Relaxed crystal structures

ThOs4Sb12 (Im-3), relaxed in r2SCAN+rVV10:
{"group": "Im-3", "cell": {"a": 9.31}, "sites": [["Th", "2a", 0, 0, 0], ["Os", "8c", 0.25, 0.25, 0.25], ["Sb", "24g", 0, 0.3395, 0.1562]]}
